Relaxed surfaces of SiC (P63mc)

Miller indices refer to the conventional cell with roughly a = 3.1 Å, c = 10.1 Å. A slab's termination, or an adsorbate's site, needn't be the most stable one. Unless it was free, the lattice is the bulk crystal's, which may come from another functional.

A (10-17) slab (72 C and 72 Si atoms), relaxed in r2SCAN with the first 52 atoms held:
144
Lattice="6.1553 0 0 1.5388 21.2043 0 0 0 24.7237" pbc="T T F"
Si 1.539 14.218 10.264
Si 4.616 14.218 10.264
C 3.078 17.46 10.66
C 6.155 17.46 10.66
Si 1.539 18.542 10.793
Si 4.616 18.542 10.793
Si 1.539 2.443 10.898
Si 4.616 2.443 10.898
Si 3.078 7.549 11.004
Si 6.155 7.549 11.004
C 1.539 0.583 11.193
C 4.616 0.583 11.193
C 3.078 5.686 11.293
C 6.155 5.686 11.293
C 1.539 10.794 11.404
C 4.616 10.794 11.404
Si 3.078 11.873 11.531
Si 6.155 11.873 11.531
C 1.539 15.115 11.926
C 4.616 15.115 11.926
Si 3.078 16.197 12.059
Si 6.155 16.197 12.059
Si 3.078 0.098 12.164
Si 6.155 0.098 12.164
Si 1.539 5.204 12.27
Si 4.616 5.204 12.27
C 1.539 19.442 12.46
C 4.616 19.442 12.46
C 1.539 3.341 12.559
C 4.616 3.341 12.559
C 3.078 8.449 12.671
C 6.155 8.449 12.671
Si 1.539 9.527 12.798
Si 4.616 9.527 12.798
C 3.078 12.77 13.193
C 6.155 12.77 13.193
Si 1.539 13.852 13.326
Si 4.616 13.852 13.326
Si 3.078 18.957 13.431
Si 6.155 18.957 13.431
Si 3.078 2.859 13.537
Si 6.155 2.859 13.537
C 3.078 17.097 13.726
C 6.155 17.097 13.726
C 3.078 0.995 13.826
C 6.155 0.995 13.826
C 1.539 6.104 13.937
C 4.616 6.104 13.937
Si 3.078 7.182 14.064
Si 6.155 7.182 14.064
C 1.539 10.425 14.459
C 4.616 10.425 14.459
C 3.074 3.343 6.909
C 6.161 3.345 6.905
Si 1.541 4.131 7.248
Si 4.617 4.111 7.239
Si 3.464 9.332 7.307
Si 5.778 9.349 7.321
Si 1.925 14.468 7.414
Si 4.23 14.463 7.414
C 3.062 7.645 7.462
C 6.179 7.659 7.464
C 1.515 12.776 7.549
C 4.635 12.771 7.555
C 3.078 17.904 7.626
C 6.155 17.9 7.616
Si 1.534 18.72 7.956
Si 4.622 18.722 7.955
Si 6.158 1.942 8.112
Si 3.077 1.955 8.141
C 1.542 0.989 8.205
C 4.615 0.991 8.203
Si 4.622 7.09 8.262
Si 1.54 7.155 8.334
Si 3.071 12.234 8.371
Si 6.156 12.295 8.433
C 1.539 5.314 8.674
C 4.619 5.283 8.668
C 3.051 10.407 8.757
C 6.176 10.438 8.768
C 1.531 15.541 8.866
C 4.625 15.54 8.868
Si 3.078 16.633 8.948
Si 6.156 16.603 8.92
C 1.539 19.852 9.403
C 4.616 19.852 9.403
Si 3.078 20.935 9.488
Si 6.156 20.936 9.487
Si 3.075 4.772 9.627
Si 6.16 4.771 9.626
Si 1.534 9.885 9.729
Si 4.617 9.877 9.756
C 3.077 2.927 9.952
C 6.157 2.924 9.95
C 1.538 8.039 10.048
C 4.617 8.015 10.029
C 3.078 13.131 10.137
C 6.154 13.157 10.16
Si 3.097 11.528 14.581
Si 6.148 11.486 14.593
Si 1.529 16.597 14.682
Si 4.627 16.582 14.697
Si 1.559 0.51 14.772
Si 4.595 0.511 14.772
C 1.518 14.738 14.911
C 4.638 14.759 15.087
C 3.095 19.868 15.124
C 6.133 19.87 15.123
C 3.077 3.777 15.199
C 6.154 3.786 15.209
Si 1.549 4.848 15.357
Si 4.604 4.848 15.357
C 3.09 8.026 15.707
C 6.154 8.186 15.891
Si 1.62 9.141 15.892
Si 4.543 9.174 15.896
Si 6.232 14.231 16.03
Si 3.005 14.355 15.982
Si 1.534 19.457 16.104
C 3.108 12.57 16.224
Si 4.614 19.347 16.161
Si 6.154 2.389 16.325
C 6.154 12.313 16.342
C 1.526 17.675 16.34
C 4.61 17.451 16.436
C 1.559 1.518 16.543
C 4.594 1.518 16.543
Si 3.076 2.627 16.657
Si 3.077 6.587 16.839
Si 6.152 6.621 16.877
Si 1.649 11.811 16.931
C 1.529 5.742 16.984
C 4.622 5.737 16.988
Si 2.97 16.896 17.121
Si 6.244 16.875 17.115
C 3.768 10.278 17.218
C 2.359 10.168 17.284
Si 4.524 12 17.406
C 2.279 15.279 17.437
C 6.947 15.26 17.422
Si 3.079 21.184 17.555
Si 6.15 21.185 17.557
C 1.537 20.384 17.703
C 4.615 20.361 17.706

A (11-26) slab (40 C and 40 Si atoms), relaxed in r2SCAN with the first 28 atoms held:
80
Lattice="5.3306 0 0 0 13.6667 0 0 0 24.92" pbc="T T F"
Si 0 3.271 10.685
Si 2.665 10.104 10.685
C 2.665 5.703 10.826
C 0 12.536 10.826
Si 4.442 6.168 11.253
Si 3.554 13.001 11.253
C 0.888 1.771 11.398
C 1.777 8.605 11.398
Si 2.665 2.231 11.82
Si 0 9.064 11.82
C 0 4.663 11.961
C 2.665 11.496 11.961
Si 1.777 5.128 12.387
Si 0.888 11.962 12.387
C 3.554 0.732 12.533
C 4.442 7.565 12.533
Si 0 1.191 12.954
Si 2.665 8.025 12.954
C 2.665 3.624 13.096
C 0 10.457 13.096
Si 4.442 4.089 13.522
Si 3.554 10.922 13.522
C 1.777 6.525 13.667
C 0.888 13.359 13.667
Si 2.665 0.152 14.089
Si 0 6.985 14.089
C 0 2.584 14.23
C 2.665 9.417 14.23
C 0.772 6.696 7.225
C 1.894 13.529 7.225
C 2.275 1.219 7.497
Si 2.536 6.372 7.532
C 0.39 8.052 7.497
Si 0.129 13.205 7.532
Si 0.936 2.344 8.01
C 3.514 4.952 7.952
Si 1.73 9.177 8.01
C 4.482 11.785 7.952
Si 5.234 5.435 8.359
Si 2.762 12.268 8.359
C 5.16 1.024 8.579
C 2.836 7.857 8.579
Si 3.43 1.38 9
C 0.883 3.888 9.043
Si 4.566 8.213 9
C 1.783 10.721 9.043
Si 2.678 4.343 9.47
Si 5.318 11.176 9.47
C 0.026 6.712 9.78
C 2.639 13.546 9.78
Si 0.874 0.366 10.145
Si 1.791 7.2 10.145
C 3.516 2.828 10.234
C 4.48 9.661 10.234
Si 1.768 3.053 14.655
Si 0.897 9.887 14.655
C 4.468 5.486 14.806
C 3.528 12.32 14.806
Si 2.692 5.947 15.199
Si 5.304 12.78 15.199
C 2.675 1.571 15.357
C 5.321 8.404 15.357
Si 4.447 2.043 15.821
Si 3.549 8.876 15.821
C 1.758 4.442 15.929
C 0.907 11.275 15.929
C 0.022 0.541 16.52
Si 0.029 4.901 16.46
C 2.643 7.374 16.52
Si 2.636 11.734 16.46
Si 1.815 0.758 16.759
Si 0.85 7.591 16.759
C 4.436 3.409 17.004
C 3.56 10.243 17.004
Si 2.937 4.251 17.336
Si 5.059 11.084 17.336
C 5.307 6.346 17.63
C 2.688 13.18 17.63
Si 3.544 6.423 17.878
Si 4.452 13.256 17.878

A (11-20) slab (28 C and 28 Si atoms), relaxed in r2SCAN+rVV10:
56
Lattice="5.3257 0 0 0 10.0671 0 0 0 22.9443" pbc="T T F"
C 0.006 1.847 6.827
C 5.32 6.881 6.827
C 1.748 4.338 6.921
C 3.578 9.371 6.921
Si 5.152 0.108 7.061
Si 1.587 2.605 7.105
Si 0.174 5.142 7.061
Si 3.739 7.639 7.105
Si 4.444 2.505 8.324
Si 0.881 7.539 8.324
C 2.683 1.86 8.386
C 4.431 4.389 8.372
Si 2.674 5.015 8.36
C 2.643 6.893 8.386
C 0.894 9.422 8.372
Si 2.652 10.048 8.36
Si 5.31 0.003 9.941
C 5.319 1.891 9.923
Si 1.775 2.517 9.944
C 1.792 4.409 9.936
Si 0.016 5.037 9.941
C 0.006 6.925 9.923
Si 3.551 7.551 9.944
C 3.534 9.443 9.936
C 2.669 1.88 11.472
Si 4.446 2.512 11.472
C 4.443 4.407 11.472
Si 2.665 5.027 11.472
C 2.657 6.914 11.472
Si 0.88 7.545 11.472
C 0.883 9.44 11.472
Si 2.66 10.061 11.472
Si 5.31 0.003 13.003
C 5.319 1.891 13.022
Si 1.775 2.517 13
C 1.792 4.409 13.008
Si 0.016 5.037 13.003
C 0.006 6.925 13.022
Si 3.551 7.551 13
C 3.534 9.443 13.008
C 2.683 1.86 14.559
Si 4.444 2.505 14.621
C 4.431 4.389 14.572
Si 2.674 5.015 14.584
C 2.643 6.893 14.559
Si 0.881 7.539 14.621
C 0.894 9.422 14.572
Si 2.652 10.048 14.584
Si 1.587 2.605 15.839
Si 3.739 7.639 15.839
Si 5.152 0.108 15.884
Si 0.174 5.142 15.884
C 1.748 4.338 16.024
C 3.578 9.371 16.024
C 0.006 1.847 16.117
C 5.32 6.881 16.117

A (21-30) slab (44 C and 44 Si atoms), relaxed in r2SCAN+rVV10:
88
Lattice="8.1351 0 0 0 10.0671 0 0 0 24.4556" pbc="T T F"
C 0.603 9.365 6.934
Si 0.738 7.647 7.102
C 2.346 1.856 7.169
C 2.33 6.871 7.154
Si 2.117 0.119 7.356
Si 2.487 5.139 7.412
C 4.052 4.336 7.591
Si 3.84 2.6 7.758
C 5.835 9.385 7.954
Si 7.495 0.073 8.072
C 7.499 6.825 8.056
Si 5.856 7.667 8.075
C 7.556 1.895 8.208
Si 1.114 2.476 8.43
Si 7.613 5.029 8.397
C 1.166 4.375 8.474
Si 2.915 7.547 8.786
C 2.925 9.427 8.843
C 4.68 1.868 9.22
Si 4.666 5.008 9.182
C 4.633 6.887 9.199
Si 4.658 10.056 9.171
Si 6.438 2.481 9.496
C 6.392 4.385 9.565
Si 0.014 7.584 9.907
C 8.124 9.449 9.862
Si 1.726 0.012 10.202
C 1.75 1.898 10.201
Si 1.767 5.035 10.235
C 1.751 6.919 10.182
Si 3.486 2.509 10.564
C 3.506 4.406 10.556
Si 5.217 7.562 10.891
C 5.215 9.445 10.887
Si 6.964 0.001 11.204
C 6.97 1.888 11.234
C 6.966 6.917 11.208
Si 6.981 5.033 11.255
Si 0.583 2.508 11.539
C 0.589 4.407 11.552
Si 2.315 7.548 11.884
C 2.326 9.441 11.879
C 4.078 1.882 12.24
Si 4.067 5.031 12.234
C 4.057 6.916 12.216
Si 4.068 10.064 12.221
Si 5.82 2.514 12.572
C 5.809 4.408 12.577
Si 7.552 7.542 12.917
C 7.546 9.441 12.904
Si 1.154 -0.001 13.201
C 1.169 1.883 13.247
C 1.165 6.921 13.222
Si 1.171 5.035 13.252
Si 2.918 2.529 13.565
C 2.92 4.411 13.569
Si 4.65 7.543 13.892
C 4.629 9.44 13.899
Si 6.368 0.002 14.221
C 6.384 1.886 14.274
Si 6.41 5.045 14.253
C 6.385 6.932 14.254
Si 8.121 2.551 14.548
C 0.011 4.416 14.594
C 1.743 9.419 14.891
Si 1.697 7.514 14.96
C 3.456 6.901 15.236
C 3.502 1.853 15.256
Si 3.477 5.023 15.285
Si 3.469 10.042 15.273
C 5.21 4.394 15.613
Si 5.221 2.513 15.669
Si 7.021 7.509 16.026
C 6.969 9.409 15.981
Si 0.522 10.062 16.058
C 0.579 6.929 16.247
C 0.636 1.791 16.4
Si 2.279 2.633 16.381
Si 0.64 5.107 16.384
C 2.301 4.352 16.502
Si 4.295 7.633 16.698
C 4.083 9.37 16.865
Si 5.648 0.105 17.043
Si 6.019 5.153 17.1
C 5.805 1.838 17.301
C 5.789 6.889 17.286
Si 7.397 2.613 17.353
C 7.532 4.332 17.521

A (10-10) slab (16 C and 16 Si atoms), relaxed in r2SCAN+rVV10:
32
Lattice="3.0748 0 0 0 10.0671 0 0 0 23.4837" pbc="T T F"
Si 0 7.661 7.034
C 0 9.378 6.976
Si 1.537 0.084 7.61
C 1.537 6.796 7.599
C 1.537 1.92 7.805
Si 1.537 4.96 7.899
Si 0 2.472 8.589
C 0 4.376 8.669
Si 1.537 7.594 9.514
C 1.537 9.463 9.493
Si 0 0.017 10.372
C 0 1.899 10.441
C 0 6.925 10.365
Si 0 5.045 10.462
Si 1.537 2.52 11.301
C 1.537 4.416 11.316
Si 0 7.554 12.183
C 0 9.449 12.168
Si 1.537 0.012 13.022
C 1.537 6.932 13.043
C 1.537 1.891 13.119
Si 1.537 5.051 13.112
Si 0 2.561 13.97
C 0 4.43 13.991
C 1.537 9.41 14.815
Si 1.537 7.506 14.895
Si 0 9.994 15.585
C 0 6.953 15.679
C 0 1.762 15.885
Si 0 5.118 15.874
Si 1.537 2.627 16.45
C 1.537 4.344 16.508

A (10-12) slab (20 C and 20 Si atoms), relaxed in r2SCAN+rVV10 with the first 15 atoms held:
40
Lattice="3.0748 0 0 0 11.389 0 0 0 25.4888" pbc="T T F"
Si 1.537 3.204 10.685
Si 0 8.899 10.685
Si 0 5.844 11.078
C 0 2.238 11.178
C 1.537 4.872 11.568
C 0 10.567 11.568
C 0 7.518 11.963
Si 1.537 10.709 12.647
Si 0 1.959 13.039
Si 1.537 7.654 13.039
Si 1.537 4.599 13.432
C 1.537 0.993 13.532
C 0 3.627 13.921
C 1.537 9.321 13.921
C 1.537 6.273 14.317
C 0 0.808 7.207
C 0 10.828 7.444
Si 1.537 1.554 7.913
Si 1.537 10.255 8.338
C 1.537 3.378 8.627
Si 0 4.37 8.586
Si 1.537 7.133 8.559
C 0 6.091 9.153
C 1.537 0.44 9.405
C 1.537 8.783 9.558
Si 0 0.564 10.379
Si 0 9.492 15.014
Si 1.537 0.688 15.416
Si 0 6.423 15.364
Si 0 3.387 15.822
C 0 11.129 15.906
C 0 8.046 16.235
C 1.537 2.44 16.294
C 0 5.071 16.711
Si 1.537 8.215 17.307
Si 1.537 5.643 17.667
Si 0 10.729 17.912
Si 1.537 1.745 18.024
C 1.537 9.779 18.134
C 0 1.085 18.558

A (11-20) slab (44 C and 44 Si atoms), relaxed in r2SCAN+rVV10 with the first 40 atoms held:
88
Lattice="5.3257 0 0 0 10.0671 0 0 0 29.0939" pbc="T T F"
Si 2.663 0 11.472
C 2.663 1.887 11.472
Si 4.438 2.517 11.472
C 4.438 4.41 11.472
Si 2.663 5.034 11.472
C 2.663 6.92 11.472
Si 0.888 7.551 11.472
C 0.888 9.444 11.472
Si 0 0 13.01
C 0 1.887 13.01
Si 1.775 2.517 13.01
C 1.775 4.41 13.01
Si 0 5.034 13.01
C 0 6.92 13.01
Si 3.55 7.551 13.01
C 3.55 9.444 13.01
Si 2.663 0 14.547
C 2.663 1.887 14.547
Si 4.438 2.517 14.547
C 4.438 4.41 14.547
Si 2.663 5.034 14.547
C 2.663 6.92 14.547
Si 0.888 7.551 14.547
C 0.888 9.444 14.547
Si 0 0 16.084
C 0 1.887 16.084
Si 1.775 2.517 16.084
C 1.775 4.41 16.084
Si 0 5.034 16.084
C 0 6.92 16.084
Si 3.55 7.551 16.084
C 3.55 9.444 16.084
Si 2.663 0 17.622
C 2.663 1.887 17.622
Si 4.438 2.517 17.622
C 4.438 4.41 17.622
Si 2.663 5.034 17.622
C 2.663 6.92 17.622
Si 0.888 7.551 17.622
C 0.888 9.444 17.622
C 0.005 1.85 6.831
C 5.321 6.884 6.831
C 1.747 4.34 6.925
C 3.579 9.374 6.925
Si 5.153 0.111 7.064
Si 1.586 2.608 7.108
Si 0.173 5.145 7.064
Si 3.74 7.641 7.108
Si 4.443 2.508 8.326
Si 0.883 7.542 8.326
C 2.681 1.863 8.388
C 4.43 4.392 8.374
Si 2.673 5.018 8.363
C 2.644 6.897 8.388
C 0.896 9.425 8.374
Si 2.653 10.052 8.363
Si 5.314 0.006 9.944
C 5.317 1.894 9.926
Si 1.772 2.521 9.946
C 1.788 4.413 9.941
Si 0.012 5.039 9.944
C 0.009 6.928 9.926
Si 3.554 7.554 9.946
C 3.538 9.447 9.941
Si 1.772 2.521 19.148
Si 3.554 7.554 19.148
Si 5.314 0.006 19.15
C 5.317 1.894 19.168
C 1.788 4.413 19.153
Si 0.012 5.039 19.15
C 0.009 6.928 19.168
C 3.538 9.447 19.153
C 2.681 1.863 20.706
C 4.43 4.392 20.72
Si 2.673 5.018 20.731
C 2.644 6.897 20.706
C 0.896 9.425 20.72
Si 2.653 10.052 20.731
Si 4.443 2.508 20.767
Si 0.883 7.542 20.767
Si 5.153 0.111 22.03
Si 1.586 2.608 21.986
Si 0.173 5.145 22.03
Si 3.74 7.641 21.986
C 1.747 4.34 22.169
C 3.579 9.374 22.169
C 0.005 1.85 22.263
C 5.321 6.884 22.263
